Relaxed point defects in Li2GeSe3 (Cmc21)

Each is one defect in a periodic cell, named by the atoms that it adds and removes. Nearby atoms may have rearranged, and its site needn't be the most stable one. Unless it was free, the lattice is the bulk crystal's, which may come from another functional.

One Se vacancy (Ge8Li16Se23, charge +2), loosely relaxed in r2SCAN+rVV10:
47
Lattice="0 -7.0878 6.4812 0 -7.0878 -6.4812 12.2656 0 0" pbc="T T T"
Se 0.217 -8.248 -4.074
Se 10.528 -4.747 -4.054
Se 6.188 -4.569 -4.119
Se 4.231 -8.437 -4.014
Se 8.163 -8.379 -3.869
Li 10.3 -9.616 -3.26
Ge 6.191 -9.453 -3.324
Li 8.171 -5.9 -3.304
Li 4.385 -6.078 -3.243
Ge 11.706 -6.336 -3.056
Li 2.25 -9.479 -2.919
Li 1.987 -11.721 -0.986
Se 6.073 -9.52 -0.879
Se 6.183 -2.366 -0.875
Se 12.14 -13.126 -0.784
Se 7.946 -12.887 -0.8
Se 12.201 -6.041 -0.795
Se 7.984 -5.784 -0.797
Se 4.071 -5.598 -0.816
Se 1.884 -2.311 -0.762
Se 10.331 -9.361 -0.735
Se 4.075 -12.882 -0.484
Se 10.21 -2.277 -0.517
Se 2.031 -9.307 -0.407
Ge 6.061 -11.787 -0.072
Li 10.058 -11.8 -0.143
Ge 6.084 -4.653 -0.13
Ge 12.21 -1.254 -0.137
Ge 12.247 -8.381 0.039
Li 8.144 -8.197 -0.029
Li 4.176 -7.979 -0.009
Li 4.082 -1.173 -0.04
Li 10.076 -4.72 0.079
Li 8.114 -1.01 0.145
Li 2.085 -4.566 0.294
Se 6.142 -4.632 2.332
Se 8.259 -8.466 2.466
Se 4.391 -8.231 2.479
Se 12.246 -8.228 2.483
Se 10.266 -4.918 2.548
Se 1.913 -4.845 2.778
Ge 6.268 -9.378 3.158
Li 2.245 -9.202 3.195
Li 8.109 -6.075 3.187
Ge 12.178 -5.947 3.25
Li 10.224 -9.514 3.515
Li 4.177 -5.942 3.473

One Se vacancy (Ge8Li16Se23, charge -2), relaxed in r2SCAN+rVV10:
47
Lattice="0 -7.0878 6.4812 0 -7.0878 -6.4812 12.2656 0 0" pbc="T T T"
Se 12.261 -8.236 -4.153
Se 6.129 -4.654 -4.098
Se 4.168 -8.429 -3.969
Se 8.104 -8.426 -3.968
Se 1.915 -4.897 -3.965
Se 10.344 -4.9 -3.975
Ge 6.137 -9.437 -3.338
Li 4.022 -5.962 -3.265
Li 8.237 -5.958 -3.268
Li 1.948 -9.569 -3.163
Li 10.314 -9.574 -3.154
Ge 12.26 -5.985 -2.946
Se 6.135 -9.526 -0.863
Se 6.133 -2.428 -0.853
Se 0.003 -13.127 -0.803
Se 4.141 -12.808 -0.699
Se 8.12 -12.821 -0.701
Se 1.854 -9.057 -0.731
Se 10.406 -9.077 -0.718
Se 4.196 -5.803 -0.728
Se 8.075 -5.797 -0.733
Se 1.96 -2.352 -0.72
Se 10.311 -2.366 -0.724
Ge 6.134 -11.821 -0.086
Ge 12.256 -7.611 -0.059
Ge 6.135 -4.737 -0.083
Li 4.054 -8.235 -0.003
Li 8.211 -8.229 -0.005
Li 1.95 -4.771 0.015
Li 10.335 -4.788 0.014
Ge 12.263 -1.279 -0.04
Li 4.029 -1.096 0.002
Li 8.245 -1.108 0.003
Li 1.957 -11.476 0.079
Li 10.302 -11.495 0.069
Se 6.133 -4.661 2.383
Se 4.182 -8.405 2.522
Se 8.09 -8.407 2.52
Se 0.001 -8.29 2.524
Se 1.911 -4.926 2.531
Se 10.357 -4.931 2.529
Ge 6.136 -9.441 3.158
Li 2.03 -9.626 3.267
Li 10.238 -9.631 3.263
Ge 0.002 -6.068 3.258
Li 4.062 -5.987 3.271
Li 8.204 -5.988 3.269

One Se vacancy (Ge8Li16Se23, charge +1, atomic moments summing to 0.6 μB), loosely relaxed in r2SCAN+rVV10:
47
Lattice="0 -7.0878 6.4812 0 -7.0878 -6.4812 12.2656 0 0" pbc="T T T"
Se 0.331 -8.153 -4.142
Se 10.627 -4.727 -4.052
Se 6.131 -4.559 -4.098
Se 4.205 -8.468 -3.974
Se 8.163 -8.33 -3.861
Li 10.454 -9.588 -3.434
Li 8.247 -5.745 -3.402
Ge 6.204 -9.439 -3.327
Li 4.318 -6.091 -3.232
Li 2.149 -9.512 -2.913
Ge 11.097 -6.667 -2.879
Li 1.963 -11.766 -0.982
Se 6.111 -9.515 -0.875
Se 10.375 -9.24 -0.858
Se 0.1 -6.043 -0.852
Se 6.187 -2.36 -0.867
Se 12.093 -13.133 -0.8
Se 8.068 -5.747 -0.831
Se 4.139 -5.626 -0.782
Se 1.909 -2.283 -0.813
Se 7.981 -12.869 -0.733
Se 4.105 -12.892 -0.51
Se 10.253 -2.312 -0.509
Se 2.009 -9.362 -0.364
Ge 6.072 -11.779 -0.057
Ge 6.155 -4.661 -0.136
Ge 12.241 -1.253 -0.053
Li 10.057 -11.678 -0.048
Ge 0.009 -8.269 0.043
Li 8.188 -8.166 -0.037
Li 4.147 -8.036 -0.014
Li 4.066 -1.191 -0.005
Li 10.268 -4.767 0.085
Li 8.177 -1.039 0.131
Li 2.109 -4.532 0.275
Se 6.177 -4.629 2.337
Se 8.207 -8.418 2.474
Se 12.159 -8.254 2.484
Se 4.33 -8.236 2.497
Se 10.242 -4.914 2.555
Se 1.899 -4.888 2.771
Li 2.151 -9.266 3.139
Ge 6.226 -9.356 3.158
Li 8.125 -6.047 3.256
Ge 12.149 -5.972 3.256
Li 10.135 -9.608 3.515
Li 4.165 -5.937 3.45

One Se vacancy (Ge8Li16Se23, charge -1, atomic moments summing to 0.7 μB), relaxed in r2SCAN+rVV10:
47
Lattice="0 -7.0878 6.4812 0 -7.0878 -6.4812 12.2656 0 0" pbc="T T T"
Se 12.26 -8.291 -4.137
Se 6.124 -4.657 -4.094
Se 4.179 -8.446 -3.984
Se 8.096 -8.442 -3.974
Se 1.906 -4.96 -3.814
Se 10.349 -4.962 -3.835
Ge 6.137 -9.463 -3.324
Li 2.024 -9.575 -3.159
Li 4.082 -6.023 -3.233
Li 8.171 -6.014 -3.242
Li 10.239 -9.584 -3.149
Ge 12.256 -6.093 -2.985
Se 6.137 -9.512 -0.857
Se 0.003 -13.058 -0.819
Se 6.135 -2.439 -0.841
Se 1.951 -2.221 -0.779
Se 10.327 -2.235 -0.788
Se 4.139 -12.801 -0.685
Se 8.113 -12.822 -0.678
Se 1.889 -9.194 -0.705
Se 10.377 -9.209 -0.693
Se 4.198 -5.796 -0.718
Se 8.079 -5.786 -0.726
Ge 12.261 -7.795 -0.251
Ge 6.13 -11.804 -0.075
Ge 6.137 -4.74 -0.061
Ge 0.001 -1.191 -0.066
Li 4.059 -8.218 0.018
Li 8.213 -8.209 0.011
Li 2.082 -4.596 0.018
Li 10.202 -4.607 0.021
Li 4.072 -1.075 -0.006
Li 8.206 -1.095 0.002
Li 10.278 -11.613 0.131
Li 1.979 -11.595 0.15
Se 0.001 -8.177 2.378
Se 6.136 -4.681 2.4
Se 4.178 -8.417 2.535
Se 8.085 -8.419 2.529
Se 1.931 -4.887 2.504
Se 10.334 -4.893 2.508
Li 1.986 -9.585 3.199
Li 10.278 -9.588 3.185
Ge 6.133 -9.454 3.173
Ge 0.003 -5.978 3.207
Li 4.057 -5.997 3.284
Li 8.208 -6.003 3.291

One Li vacancy (Ge8Li15Se24, charge -1), loosely relaxed in r2SCAN+rVV10:
47
Lattice="0 -7.0878 6.4812 0 -7.0878 -6.4812 12.2656 0 0" pbc="T T T"
Se 0.016 -8.203 -4.082
Se 6.075 -4.66 -4.079
Se 1.948 -4.863 -3.994
Se 4.196 -8.38 -3.949
Se 8.091 -8.407 -3.921
Se 10.325 -4.892 -3.899
Li 2.052 -9.635 -3.285
Ge 6.131 -9.447 -3.296
Li 10.252 -9.577 -3.224
Li 8.154 -5.985 -3.197
Ge 0.031 -5.927 -3.249
Li 4.028 -5.985 -3.084
Se 0.023 -13.07 -0.847
Se 4.178 -12.879 -0.756
Se 6.095 -9.508 -0.832
Se 0.266 -5.958 -0.82
Se 6.158 -2.404 -0.848
Se 8.094 -12.799 -0.671
Se 1.974 -9.345 -0.749
Se 10.344 -9.252 -0.722
Se 8.109 -5.736 -0.699
Se 10.291 -2.193 -0.677
Se 4.1 -5.596 -0.608
Se 1.885 -2.408 -0.607
Ge 6.1 -11.807 -0.064
Ge 0.056 -8.239 -0.078
Ge 6.134 -4.718 -0.078
Ge 0.029 -1.202 -0.073
Li 2.046 -11.73 0.016
Li 8.172 -8.163 0.012
Li 4.043 -8.071 0.004
Li 10.389 -4.646 0.012
Li 4.011 -1.161 -0.006
Li 10.278 -11.674 0.081
Li 8.175 -1.049 0.056
Se 1.875 -4.93 2.32
Se 0.007 -8.237 2.392
Se 6.155 -4.637 2.406
Se 4.157 -8.407 2.531
Se 8.074 -8.427 2.515
Se 10.293 -4.92 2.529
Ge 6.111 -9.444 3.178
Ge 0.015 -5.929 3.167
Li 4.026 -5.936 3.19
Li 10.229 -9.558 3.305
Li 8.164 -6.014 3.306
Li 2.039 -9.576 3.375

One interstitial Se atom (Ge8Li16Se25, charge -2), loosely relaxed in r2SCAN+rVV10:
49
Lattice="0 -7.0878 6.4812 0 -7.0878 -6.4812 12.2656 0 0" pbc="T T T"
Se 12.241 -8.237 -4.302
Se 2.428 -4.794 -4.228
Se 5.763 -4.635 -4.17
Se 9.34 -4.605 -4.059
Se 4.233 -8.472 -4.042
Se 8.113 -8.39 -3.955
Ge 6.186 -9.478 -3.332
Li 10.358 -9.532 -3.259
Li 1.939 -9.373 -3.229
Li 7.648 -6.048 -3.18
Ge 10.977 -6.16 -3.018
Li 3.784 -6.285 -2.903
Se 0.002 -13.132 -0.865
Se 4.294 -12.924 -0.909
Se 6.183 -9.567 -0.876
Se 6.216 -2.47 -0.881
Se 2.005 -2.287 -0.853
Se 10.327 -2.315 -0.895
Se 8.177 -12.846 -0.734
Se 2.034 -9.174 -0.743
Se 10.484 -9.208 -0.746
Se 8.17 -5.851 -0.722
Se 0.262 -5.809 -0.65
Se 4.246 -5.782 -0.527
Li 2.126 -11.69 -0.186
Ge 6.177 -11.887 -0.116
Ge 6.263 -4.758 -0.066
Ge 0.017 -1.308 -0.14
Li 4.105 -1.124 -0.083
Li 8.264 -8.28 -0.042
Ge 0.122 -8.052 -0.024
Li 8.297 -1.109 -0.01
Li 4.178 -8.235 0.109
Li 10.374 -4.66 0.07
Li 10.351 -11.617 0.178
Li 2.182 -4.507 0.278
Se 0.063 -11.56 2.298
Se 8.018 -8.348 2.439
Se 0.084 -8.163 2.42
Se 6.28 -4.67 2.384
Se 4.19 -8.325 2.587
Se 10.317 -4.868 2.556
Se 1.99 -4.739 2.729
Ge 6.12 -9.46 3.122
Li 10.237 -9.536 3.095
Li 4.171 -5.91 3.076
Li 2.104 -9.64 3.159
Ge 0.031 -5.892 3.207
Li 8.239 -6.03 3.298

One interstitial Se atom (Ge8Li16Se25, charge -1, atomic moments summing to 0.7 μB), loosely relaxed in r2SCAN+rVV10:
49
Lattice="0 -7.0878 6.4812 0 -7.0878 -6.4812 12.2656 0 0" pbc="T T T"
Se 12.25 -8.233 -4.308
Se 5.911 -4.647 -4.142
Se 4.201 -8.494 -4.03
Se 8.075 -8.427 -3.959
Se 9.638 -5.019 -3.907
Ge 6.153 -9.512 -3.325
Li 10.298 -9.501 -3.218
Li 1.942 -9.404 -3.241
Li 7.676 -6.144 -3.089
Ge 11.599 -6.08 -3.142
Li 3.936 -6.269 -2.96
Se 0.025 -13.112 -0.883
Se 4.28 -12.961 -0.886
Se 6.123 -9.571 -0.87
Se 6.149 -2.483 -0.86
Se 1.992 -2.275 -0.897
Se 10.29 -2.273 -0.899
Se 1.941 -9.121 -0.769
Se 8.165 -12.827 -0.718
Se 10.382 -9.27 -0.707
Se 8.037 -5.857 -0.658
Se 4.131 -5.805 -0.552
Se 12.228 -5.788 -0.613
Li 2.189 -11.657 -0.181
Ge 0.006 -1.291 -0.21
Ge 6.158 -11.884 -0.128
Li 8.179 -8.274 0.027
Ge 12.263 -8.095 -0.015
Ge 6.122 -4.766 -0.033
Li 4.077 -1.145 -0.047
Li 8.235 -1.092 0.004
Li 4.122 -8.249 0.07
Li 10.112 -4.582 0.116
Li 2.047 -4.544 0.111
Li 10.347 -11.695 0.197
Se 0.456 -11.411 2.181
Se 2.819 -11.613 2.253
Se 0.027 -8.118 2.419
Se 6.181 -4.702 2.41
Se 8.165 -8.509 2.51
Se 4.354 -8.207 2.521
Se 10.208 -4.82 2.601
Se 1.881 -4.718 2.595
Li 10.31 -9.758 3.12
Ge 6.174 -9.46 3.15
Li 2.222 -9.39 3.117
Li 4.051 -5.825 3.12
Ge 12.201 -5.834 3.181
Li 8.176 -6.117 3.288

One interstitial Li atom (Ge8Li17Se24, charge +1), loosely relaxed in r2SCAN+rVV10:
49
Lattice="0 -7.0878 6.4812 0 -7.0878 -6.4812 12.2656 0 0" pbc="T T T"
Se 12.111 -8.165 -4.114
Se 6.13 -4.681 -4.097
Se 8.139 -8.626 -4.033
Se 4.23 -8.415 -3.983
Se 1.848 -4.857 -4.007
Se 10.196 -4.825 -3.915
Li 1.98 -9.423 -3.357
Ge 6.133 -9.525 -3.337
Li 8.143 -6.265 -3.325
Li 4.026 -5.995 -3.266
Ge 12.183 -5.887 -3.295
Li 10.226 -9.65 -3.073
Li 8.411 -3.668 -2.261
Se 0.012 -13.039 -0.853
Se 6.172 -9.526 -0.878
Se 12.231 -5.934 -0.853
Se 6.168 -2.463 -0.9
Se 1.947 -9.27 -0.847
Se 4.118 -5.775 -0.756
Se 8.058 -5.724 -0.768
Se 10.339 -2.204 -0.84
Se 8.109 -12.853 -0.706
Se 4.181 -12.83 -0.704
Se 10.324 -9.273 -0.609
Se 1.967 -2.193 -0.629
Ge 6.15 -11.814 -0.094
Ge 0.049 -8.228 -0.097
Li 4.09 -8.211 -0.067
Ge 6.048 -4.751 -0.067
Ge 12.261 -1.141 -0.085
Li 10.233 -11.703 0.047
Li 2.04 -11.649 -0.023
Li 8.21 -1.081 -0.005
Li 4.148 -1.05 0.021
Li 8.19 -8.141 0.051
Li 2.012 -4.62 0.057
Li 10.236 -4.579 0.105
Se 0.215 -8.136 2.349
Se 6.065 -4.743 2.38
Se 4.087 -8.443 2.459
Se 8.052 -8.485 2.566
Se 10.294 -4.917 2.551
Se 1.949 -4.776 2.552
Ge 6.018 -9.461 3.108
Li 10.484 -9.419 3.055
Ge 0.029 -5.872 3.169
Li 4.002 -6.029 3.278
Li 8.144 -6.035 3.289
Li 2.059 -9.622 3.388

One interstitial Ge atom (Ge9Li16Se24, charge +2), relaxed in r2SCAN+rVV10:
49
Lattice="0 -7.0878 6.4812 0 -7.0878 -6.4812 12.2656 0 0" pbc="T T T"
Se 12.202 -8.169 -4.074
Se 6.085 -4.638 -4.089
Se 4.196 -8.431 -4.022
Se 1.883 -4.819 -4
Se 8.099 -8.532 -3.865
Se 10.215 -4.889 -3.947
Li 2.031 -9.51 -3.296
Ge 6.088 -9.501 -3.295
Li 4.028 -6.021 -3.295
Ge 0.009 -5.894 -3.268
Li 10.249 -9.611 -3.161
Li 8.029 -6.169 -3.21
Ge 8.835 -3.424 -2.225
Se 6.158 -2.423 -0.891
Se 0.045 -13.108 -0.831
Se 6.087 -9.537 -0.842
Se 2.029 -9.247 -0.805
Se 0.005 -5.932 -0.833
Se 4.235 -5.79 -0.79
Se 8.018 -12.884 -0.67
Se 4.111 -12.839 -0.681
Se 10.402 -9.293 -0.658
Se 8.16 -5.69 -0.666
Se 1.947 -2.307 -0.664
Se 10.24 -2.25 -0.474
Li 10.201 -11.792 -0.188
Ge 6.07 -11.816 -0.074
Ge 0.13 -8.221 -0.072
Li 8.165 -8.208 -0.135
Ge 0.063 -1.182 -0.052
Li 2.019 -11.629 -0.012
Li 4.116 -8.147 0.046
Li 2.106 -4.718 0.043
Ge 6.105 -4.71 -0.041
Li 4.085 -1.076 -0.025
Li 8.073 -1.02 0.189
Li 10.327 -4.674 0.293
Li 10.235 -9.492 1.839
Se 0.07 -8.209 2.384
Se 6.084 -4.703 2.392
Se 4.079 -8.361 2.526
Se 8.021 -8.396 2.48
Se 1.912 -4.85 2.526
Se 10.262 -4.939 2.708
Ge 5.995 -9.436 3.115
Ge 0.007 -5.934 3.194
Li 2.027 -9.568 3.341
Li 4.024 -5.962 3.314
Li 8.089 -6.019 3.343

One interstitial Ge atom (Ge9Li16Se24, charge +1, atomic moments summing to 0.6 μB), relaxed in r2SCAN+rVV10:
49
Lattice="0 -7.0878 6.4812 0 -7.0878 -6.4812 12.2656 0 0" pbc="T T T"
Se 6.005 -4.652 -4.117
Se 4.211 -8.438 -3.984
Se 12.169 -8.126 -4.029
Se 10.191 -4.928 -3.952
Se 1.856 -4.81 -3.956
Se 8.132 -8.569 -3.94
Ge 6.123 -9.522 -3.332
Li 1.964 -9.438 -3.26
Li 7.986 -6.196 -3.297
Li 3.974 -6.018 -3.263
Ge 12.256 -5.906 -3.176
Li 10.285 -9.562 -3.048
Ge 8.712 -3.561 -2.308
Se 6.137 -9.581 -0.878
Se 6.135 -2.454 -0.915
Se 10.292 -2.332 -0.857
Se 0.078 -13.068 -0.813
Se 1.998 -9.211 -0.775
Se 4.192 -5.825 -0.762
Se 4.104 -12.848 -0.727
Se 8.119 -5.765 -0.701
Se 12.241 -5.839 -0.717
Se 2.111 -2.249 -0.683
Se 8.03 -12.941 -0.64
Se 10.411 -9.269 -0.556
Ge 6.072 -11.86 -0.093
Li 10.226 -11.804 -0.131
Li 8.161 -8.242 -0.106
Ge 6.085 -4.746 -0.071
Ge 0.108 -1.247 -0.067
Li 2.02 -11.612 0.021
Li 4.148 -8.204 -0.01
Ge 0.128 -8.136 -0.007
Li 4.161 -1.044 0.035
Li 2.12 -4.627 0.057
Li 8.222 -1.178 0.064
Li 10.213 -4.585 0.283
Li 10.269 -9.484 1.974
Se 7.966 -8.405 2.448
Se 0.091 -8.136 2.431
Se 6.102 -4.733 2.375
Se 4.048 -8.351 2.473
Se 1.913 -4.767 2.546
Se 10.27 -4.862 2.72
Ge 5.95 -9.436 3.089
Li 4.002 -5.951 3.265
Ge 0.019 -5.854 3.261
Li 2.029 -9.56 3.354
Li 8.146 -6.035 3.357

Se in place of one Li atom (Ge8Li15Se25, charge +1), loosely relaxed in r2SCAN+rVV10:
48
Lattice="0 -7.0878 6.4812 0 -7.0878 -6.4812 12.2656 0 0" pbc="T T T"
Se 12.205 -8.278 -4.171
Se 6.142 -4.659 -4.059
Se 8.106 -8.418 -3.984
Se 1.891 -4.942 -4.04
Se 10.278 -4.919 -3.959
Se 4.213 -8.266 -3.793
Ge 6.156 -9.383 -3.252
Ge 12.221 -5.996 -3.348
Li 10.185 -9.612 -3.212
Li 2.051 -9.399 -3.212
Li 8.155 -6.031 -3.239
Li 4.024 -5.843 -3.169
Se 12.113 -13.055 -0.913
Se 0.133 -6.09 -0.941
Se 2.003 -1.874 -0.877
Se 6.135 -9.49 -0.802
Se 6.07 -2.408 -0.826
Se 10.299 -2.297 -0.8
Se 4.198 -12.833 -0.69
Se 8.074 -12.837 -0.727
Se 1.834 -9.474 -0.749
Se 10.181 -9.313 -0.729
Se 8.013 -5.808 -0.735
Se 4.154 -5.747 -0.565
Ge 12.182 -8.335 -0.166
Li 10.315 -4.753 -0.194
Ge 12.176 -1.174 -0.132
Li 1.957 -11.851 -0.021
Ge 6.142 -11.79 -0.048
Li 3.946 -8.364 0.014
Ge 6.204 -4.636 0.023
Li 8.182 -1.1 -0.022
Li 10.146 -11.682 0.06
Li 8.128 -8.161 0.13
Li 4.134 -0.986 0.214
Se 2.616 -4.215 0.564
Se 0.041 -8.243 2.307
Se 10.39 -4.864 2.328
Se 6.154 -4.601 2.442
Se 4.154 -8.475 2.516
Se 8.071 -8.369 2.603
Se 2.081 -4.911 2.855
Ge 12.204 -6.003 3.128
Li 2.016 -9.663 3.188
Li 10.242 -9.567 3.177
Ge 6.132 -9.46 3.174
Li 4.318 -6.148 3.349
Li 8.25 -5.918 3.252

Se in place of one Li atom (Ge8Li15Se25, charge -1), loosely relaxed in r2SCAN+rVV10:
48
Lattice="0 -7.0878 6.4812 0 -7.0878 -6.4812 12.2656 0 0" pbc="T T T"
Se 0.173 -8.193 -4.135
Se 8.134 -8.441 -3.969
Se 1.957 -4.88 -4.049
Se 6.147 -4.706 -4.049
Se 10.294 -4.885 -3.879
Se 4.269 -8.341 -3.787
Li 2.154 -9.658 -3.301
Li 10.347 -9.553 -3.345
Ge 6.199 -9.472 -3.264
Ge 0.027 -5.926 -3.296
Li 8.191 -6.061 -3.15
Li 4.059 -5.91 -3.088
Se 1.952 -1.592 -1.182
Se 10.226 -9.253 -0.853
Se 0.315 -6.034 -0.87
Se 11.96 -12.965 -0.833
Se 6.145 -9.589 -0.808
Se 6.121 -2.486 -0.837
Se 4.223 -13.029 -0.651
Se 8.113 -12.872 -0.674
Se 1.882 -9.46 -0.725
Se 8.188 -5.765 -0.664
Se 10.337 -2.249 -0.666
Se 4.194 -5.766 -0.609
Ge 12.216 -8.298 -0.165
Li 1.954 -11.903 -0.081
Li 4.039 -8.229 -0.111
Ge 6.175 -4.804 -0.077
Li 10.524 -4.678 -0.068
Ge 12.242 -1.089 -0.077
Ge 6.126 -11.889 -0.039
Li 8.162 -1.124 0.002
Li 8.149 -8.169 0.076
Li 10.072 -11.547 0.15
Li 4.015 -1.357 0.228
Se 1.757 -3.505 0.713
Se 12.122 -8.275 2.307
Se 4.233 -8.453 2.44
Se 10.294 -4.88 2.414
Se 6.151 -4.658 2.418
Se 8.091 -8.43 2.572
Se 1.959 -5.12 2.658
Li 1.987 -9.555 2.911
Ge 6.14 -9.501 3.186
Ge 12.132 -6.005 3.213
Li 10.189 -9.591 3.338
Li 4.225 -6.117 3.328
Li 8.189 -5.983 3.297

Se in place of one Li atom (Ge8Li15Se25, charge +2, atomic moments summing to 0.7 μB), relaxed in r2SCAN+rVV10:
48
Lattice="0 -7.0878 6.4812 0 -7.0878 -6.4812 12.2656 0 0" pbc="T T T"
Se 12.221 -8.289 -4.142
Se 6.15 -4.66 -4.072
Se 8.107 -8.429 -3.998
Se 1.929 -4.964 -4.023
Se 10.302 -4.943 -3.95
Se 4.209 -8.29 -3.843
Ge 6.159 -9.384 -3.266
Li 8.161 -6.047 -3.26
Ge 12.252 -5.992 -3.33
Li 10.186 -9.606 -3.218
Li 2.068 -9.413 -3.191
Li 4.06 -5.876 -3.203
Se 12.19 -13.087 -0.929
Se 0.157 -6.033 -0.906
Se 1.932 -2.02 -0.876
Se 6.132 -9.461 -0.812
Se 6.042 -2.414 -0.825
Se 10.241 -2.274 -0.793
Se 4.167 -12.783 -0.712
Se 8.075 -12.797 -0.716
Se 1.851 -9.452 -0.734
Se 10.212 -9.259 -0.748
Se 7.976 -5.834 -0.749
Se 4.139 -5.749 -0.574
Ge 12.21 -8.299 -0.155
Li 10.278 -4.746 -0.22
Ge 6.138 -11.754 -0.057
Ge 12.116 -1.194 -0.089
Li 1.966 -11.811 0.012
Li 3.96 -8.369 0.043
Ge 6.212 -4.628 0.034
Li 8.128 -1.058 -0.018
Li 10.187 -11.65 0.056
Li 8.132 -8.169 0.175
Li 4.096 -0.981 0.154
Se 2.756 -4.158 0.608
Se 0.032 -8.262 2.314
Se 10.368 -4.864 2.325
Se 6.146 -4.611 2.445
Se 4.151 -8.473 2.538
Se 8.071 -8.371 2.646
Se 2.057 -4.932 2.819
Li 2.029 -9.677 3.127
Ge 12.153 -6.031 3.11
Li 10.229 -9.597 3.172
Ge 6.131 -9.472 3.18
Li 4.323 -6.158 3.338
Li 8.229 -5.916 3.267

Se in place of one Li atom (Ge8Li15Se25, charge -2, atomic moments summing to 0.7 μB), loosely relaxed in r2SCAN+rVV10:
48
Lattice="0 -7.0878 6.4812 0 -7.0878 -6.4812 12.2656 0 0" pbc="T T T"
Se 0.195 -8.169 -4.131
Se 6.138 -4.711 -4.064
Se 8.12 -8.431 -3.999
Se 1.989 -4.843 -3.943
Se 4.274 -8.344 -3.833
Se 10.285 -4.869 -3.688
Li 10.352 -9.612 -3.475
Li 2.181 -9.732 -3.411
Ge 6.197 -9.47 -3.28
Ge 0.053 -5.931 -3.234
Li 8.169 -6.079 -3.122
Li 4.069 -5.937 -3.076
Se 1.861 -1.385 -1.2
Se 10.206 -9.345 -0.985
Se 1.936 -9.55 -0.873
Se 6.143 -9.577 -0.819
Se 0.326 -6.16 -0.85
Se 6.104 -2.506 -0.846
Se 4.212 -13.062 -0.656
Se 8.123 -12.851 -0.668
Se 11.924 -12.713 -0.556
Se 4.213 -5.803 -0.608
Se 8.219 -5.756 -0.642
Se 10.348 -2.132 -0.638
Ge 12.225 -8.466 -0.245
Ge 6.111 -11.899 -0.067
Li 3.995 -8.27 -0.115
Ge 6.192 -4.835 -0.078
Li 1.996 -11.89 0.029
Li 8.22 -8.193 0.046
Li 10.666 -4.605 -0.046
Li 8.131 -1.109 -0.029
Ge 12.183 -0.833 -0.047
Li 3.932 -1.471 0.192
Li 9.965 -11.472 0.355
Se 1.728 -3.487 0.668
Se 12.14 -8.395 2.131
Se 4.228 -8.441 2.445
Se 10.316 -4.932 2.394
Se 6.158 -4.664 2.422
Se 1.938 -5.156 2.517
Se 8.106 -8.452 2.56
Li 1.948 -9.519 2.979
Ge 6.138 -9.505 3.17
Li 4.161 -6.06 3.294
Ge 12.13 -6.107 3.317
Li 8.234 -5.975 3.285
Li 10.267 -9.54 3.368

Se in place of one Ge atom (Ge7Li16Se25, charge +1, atomic moments summing to 0.7 μB), loosely relaxed in r2SCAN+rVV10:
48
Lattice="0 -7.0878 6.4812 0 -7.0878 -6.4812 12.2656 0 0" pbc="T T T"
Se 12.248 -8.309 -4.239
Se 10.338 -4.907 -4.113
Se 6.133 -4.699 -4.077
Se 4.19 -8.45 -3.958
Se 8.089 -8.474 -3.987
Se 1.892 -4.87 -4.05
Ge 6.138 -9.497 -3.31
Se 12.243 -5.931 -3.277
Li 2.031 -9.533 -3.23
Li 10.226 -9.515 -3.164
Li 4.095 -6.05 -3.199
Li 8.159 -6.08 -3.206
Se 6.157 -9.533 -0.853
Se 0.017 -13.095 -0.834
Se 6.112 -2.439 -0.843
Se 10.296 -2.256 -0.8
Se 8.092 -12.863 -0.665
Se 4.163 -12.83 -0.69
Se 1.919 -9.152 -0.745
Se 10.316 -9.134 -0.697
Se 4.184 -5.781 -0.713
Se 8.09 -5.751 -0.72
Se 1.993 -2.233 -0.749
Se 0.004 -5.78 -0.405
Li 10.256 -11.618 -0.215
Ge 12.262 -1.246 -0.181
Ge 6.133 -11.811 -0.056
Li 2.015 -11.603 -0.129
Ge 6.129 -4.727 -0.069
Li 4.128 -8.186 0.006
Ge 0 -8.143 0.039
Li 4.101 -1.064 0.04
Li 8.17 -1.116 0.005
Li 8.132 -8.133 0.059
Li 2.17 -4.573 0.118
Li 10.104 -4.565 0.167
Se 6.119 -4.694 2.389
Se 4.166 -8.495 2.488
Se 8.057 -8.452 2.532
Se 12.257 -8.226 2.475
Se 1.97 -4.895 2.609
Se 10.298 -4.864 2.653
Li 10.194 -9.564 3.206
Ge 6.117 -9.505 3.189
Ge 0 -5.932 3.22
Li 2.037 -9.533 3.276
Li 4.114 -6.097 3.292
Li 8.135 -6.049 3.312

Li in place of one Se atom (Ge8Li17Se23, charge +1), relaxed in r2SCAN+rVV10:
48
Lattice="0 -7.0878 6.4812 0 -7.0878 -6.4812 12.2656 0 0" pbc="T T T"
Se 5.815 -4.601 -4.081
Se 12.204 -8.168 -4.043
Se 7.967 -8.376 -3.861
Se 10.459 -4.843 -3.798
Se 4.149 -8.32 -3.702
Li 8.218 -5.811 -3.525
Ge 0.392 -5.722 -3.456
Li 10.179 -9.584 -3.325
Ge 6.062 -9.534 -3.283
Li 1.938 -9.494 -3.108
Li 5.702 -6.659 -2.443
Li 1.844 -11.872 -1.21
Se 0.15 -6.103 -0.854
Se 7.823 -5.831 -0.917
Se 11.984 -13.189 -0.817
Se 6.101 -9.568 -0.818
Se 10.305 -9.352 -0.784
Se 4.035 -5.609 -0.842
Se 6.056 -2.359 -0.791
Se 4.098 -12.879 -0.555
Se 8.082 -12.861 -0.589
Se 10.225 -2.366 -0.564
Se 1.891 -2.303 -0.614
Se 1.933 -9.519 -0.466
Li 3.988 -8.07 -0.18
Li 10.225 -4.896 -0.244
Ge 5.999 -4.677 -0.078
Ge 6.118 -11.832 -0.034
Ge 12.222 -8.312 -0.046
Li 8.191 -8.203 0.031
Ge 12.169 -1.298 0.062
Li 8.16 -1.129 0.113
Li 1.943 -4.683 0.248
Li 10.166 -11.615 0.26
Li 3.961 -1.125 0.268
Li 3.361 -10.892 1.336
Se 4.165 -8.425 2.4
Se 12.103 -8.283 2.43
Se 10.164 -4.94 2.372
Se 6.066 -4.711 2.386
Se 8.051 -8.417 2.556
Se 1.8 -4.954 2.746
Ge 6.108 -9.419 3.232
Ge 12.009 -6.014 3.206
Li 4.039 -6.048 3.344
Li 10.124 -9.606 3.431
Li 8.131 -6.013 3.373
Li 2.023 -8.765 3.552
